Relaxed structures: F-43m SiC(110) on Fm-3m NaBr(100)

4 cells of SiC(110) on 3 of NaBr(100), with [1-10] along [001]; the film is strained by +1.6% and −4.3% in the plane and −0.2% along its normal. The learned potential PET-MAD placed the film on the substrate, for up to three pairs of terminations. DFT then relaxed up to 6 Å on each side of the interface, with the rest of the substrate held and the rest of the film rigid, and the same atoms of each slab alone.

The interface (21 Br, 48 C, 21 Na and 48 Si atoms), relaxed in r2SCAN+rVV10:
138
Lattice="4.165 4.165 0 -8.3299 4.165 0 0 0 51.2" pbc="T T F"
Br -2.081 2.077 6.778
Br -6.246 6.242 6.778
Br -2.081 6.242 6.778
Na -4.162 4.162 6.907
Na 0.003 4.162 6.907
Na -4.162 8.327 6.907
Na -2.074 2.085 9.769
Br -4.165 4.162 9.806
Br 0 4.162 9.806
Na -6.239 6.25 9.769
Na -2.074 6.25 9.769
Br -4.165 8.327 9.806
Na 0 0 12.739
Br -2.083 2.083 12.739
Br 2.083 2.083 12.739
Na -4.165 4.165 12.739
Na 0 4.165 12.739
Br -2.082 6.247 12.739
Br 0 0 15.684
Na -2.083 2.083 15.684
Na 2.083 2.083 15.684
Br -4.165 4.165 15.684
Br 0 4.165 15.684
Na -2.082 6.247 15.684
Na 0 0 18.629
Br -2.083 2.083 18.629
Br 2.083 2.083 18.629
Na -4.165 4.165 18.629
Na 0 4.165 18.629
Br -2.082 6.247 18.629
Na 2.051 2.114 21.481
Na -2.117 2.115 21.578
Br 0.035 4.128 21.58
Br -4.237 4.235 21.605
Na -2.033 6.196 21.555
Br -4.154 8.318 21.634
Br -2.096 2.094 24.395
Br -2.056 6.219 24.401
Na -4.147 8.313 24.521
Na -4.157 4.151 24.607
Na -0.03 4.189 25.067
Br 2.076 2.097 25.347
C -0.398 2.525 27.555
C -5.576 3.522 27.571
C 1.659 4.58 27.555
C -3.504 5.595 27.572
Si 1.343 2.839 27.653
Si -0.832 0.851 27.816
Si -1.823 6.006 27.812
Si -3.9 3.919 27.866
Si -6.375 4.316 29.036
Si -4.298 6.394 29.037
C -2.972 2.99 29.121
Si -1.152 3.265 29.057
C -0.902 5.086 29.102
Si 0.919 5.335 29.057
C -6.116 6.134 29.056
C -4.036 8.22 29.07
Si -0.653 0.671 30.649
C -0.4 2.504 30.634
Si 1.436 2.748 30.624
C -5.618 3.553 30.627
C 1.679 4.583 30.634
C -3.535 5.637 30.628
Si -3.78 3.799 30.66
Si -1.699 5.883 30.651
C -3.001 3.019 32.173
Si -1.163 3.267 32.164
Si -6.374 4.311 32.165
C -0.92 5.104 32.169
Si 0.917 5.347 32.164
C -6.127 6.145 32.162
Si -4.293 6.393 32.165
C -4.043 8.227 32.17
Si -0.648 0.667 33.704
C -0.402 2.503 33.704
Si 1.434 2.749 33.704
C -5.608 3.544 33.704
Si -3.772 3.791 33.704
C 1.681 4.586 33.704
C -3.526 5.627 33.704
Si -1.689 5.873 33.704
C -3.005 3.024 35.239
Si -1.169 3.27 35.239
Si -6.375 4.311 35.239
C -0.922 5.106 35.239
Si 0.914 5.352 35.239
C -6.129 6.147 35.239
Si -4.293 6.394 35.239
C -4.046 8.23 35.239
Si -0.648 0.667 36.773
C -0.402 2.503 36.773
Si 1.434 2.749 36.773
C -5.608 3.544 36.773
Si -3.772 3.791 36.773
C 1.681 4.586 36.773
C -3.526 5.627 36.773
Si -1.689 5.873 36.773
C -3.005 3.024 38.308
Si -1.169 3.27 38.308
Si -6.375 4.311 38.308
C -0.922 5.106 38.308
Si 0.914 5.352 38.308
C -6.129 6.147 38.308
Si -4.293 6.394 38.308
C -4.046 8.23 38.308
Si -0.648 0.664 39.843
C -0.402 2.5 39.838
Si 1.435 2.746 39.843
C -5.608 3.542 39.838
Si -3.771 3.788 39.843
C 1.681 4.583 39.838
C -3.526 5.624 39.838
Si -1.689 5.87 39.843
C -3.009 3.028 41.379
Si -1.171 3.273 41.352
Si -6.377 4.314 41.352
C -0.926 5.11 41.379
Si 0.911 5.355 41.352
C -6.133 6.152 41.379
Si -4.295 6.397 41.352
C -4.05 8.234 41.379
C -0.388 2.487 42.914
C -5.594 3.528 42.914
C 1.694 4.569 42.914
C -3.512 5.611 42.914
Si -0.649 0.666 42.96
Si 1.433 2.749 42.96
Si -3.773 3.79 42.96
Si -1.69 5.872 42.96
Si -1.33 3.427 44.183
Si -6.536 4.468 44.183
Si 0.753 5.509 44.183
Si -4.453 6.551 44.183
C -2.996 3.011 44.441
C -0.914 5.093 44.441
C -6.12 6.135 44.441
C -4.037 8.217 44.441

The strained slab of F-43m SiC(110) alone (48 C and 48 Si atoms), relaxed in r2SCAN+rVV10:
96
Lattice="4.165 4.165 0 -8.3299 4.165 0 0 0 30.24" pbc="T T F"
C -0.39 2.493 6.676
C -5.596 3.534 6.676
C 1.692 4.575 6.676
C -3.514 5.616 6.676
Si -0.792 0.812 6.925
Si 1.29 2.895 6.925
Si -3.916 3.936 6.925
Si -1.833 6.018 6.925
C -2.986 3.005 8.204
Si -1.165 3.268 8.156
Si -6.371 4.309 8.156
C -0.903 5.088 8.204
Si 0.917 5.35 8.156
C -6.109 6.129 8.204
Si -4.289 6.391 8.156
C -4.027 8.211 8.204
C -0.407 2.51 9.744
C -5.613 3.551 9.744
C 1.675 4.593 9.745
C -3.531 5.634 9.744
Si -0.654 0.674 9.763
Si 1.428 2.757 9.763
Si -3.778 3.798 9.763
Si -1.696 5.881 9.763
C -3.002 3.023 11.283
Si -1.166 3.269 11.278
Si -6.372 4.311 11.278
C -0.919 5.105 11.284
Si 0.916 5.352 11.279
C -6.125 6.146 11.284
Si -4.29 6.393 11.278
C -4.043 8.229 11.284
Si -0.647 0.669 12.818
C -0.401 2.505 12.818
Si 1.435 2.751 12.818
C -5.607 3.546 12.818
Si -3.771 3.792 12.818
C 1.681 4.588 12.818
C -3.525 5.629 12.818
Si -1.689 5.875 12.818
C -3.004 3.026 14.353
Si -1.168 3.272 14.353
Si -6.374 4.313 14.353
C -0.922 5.108 14.353
Si 0.915 5.354 14.353
C -6.128 6.149 14.353
Si -4.292 6.396 14.353
C -4.045 8.232 14.353
Si -0.647 0.669 15.888
C -0.401 2.505 15.888
Si 1.435 2.751 15.888
C -5.607 3.546 15.888
Si -3.771 3.792 15.888
C 1.681 4.588 15.888
C -3.525 5.629 15.888
Si -1.689 5.875 15.888
C -3.004 3.026 17.422
Si -1.168 3.272 17.422
Si -6.374 4.313 17.422
C -0.922 5.108 17.422
Si 0.915 5.354 17.422
C -6.128 6.149 17.422
Si -4.292 6.396 17.422
C -4.045 8.232 17.422
Si -0.647 0.666 18.957
C -0.401 2.502 18.952
Si 1.436 2.748 18.957
C -5.607 3.543 18.952
Si -3.771 3.79 18.957
C 1.681 4.585 18.952
C -3.525 5.626 18.952
Si -1.688 5.872 18.957
C -3.008 3.03 20.493
Si -1.17 3.275 20.466
Si -6.377 4.316 20.466
C -0.926 5.112 20.493
Si 0.912 5.357 20.466
C -6.132 6.154 20.493
Si -4.294 6.399 20.466
C -4.049 8.236 20.493
C -0.387 2.489 22.028
C -5.593 3.53 22.028
C 1.695 4.571 22.028
C -3.511 5.612 22.028
Si -0.648 0.668 22.074
Si 1.434 2.751 22.074
Si -3.772 3.792 22.074
Si -1.69 5.874 22.074
Si -1.329 3.429 23.297
Si -6.535 4.47 23.297
Si 0.754 5.511 23.297
Si -4.453 6.553 23.297
C -2.995 3.013 23.555
C -0.913 5.095 23.555
C -6.119 6.137 23.555
C -4.036 8.219 23.555
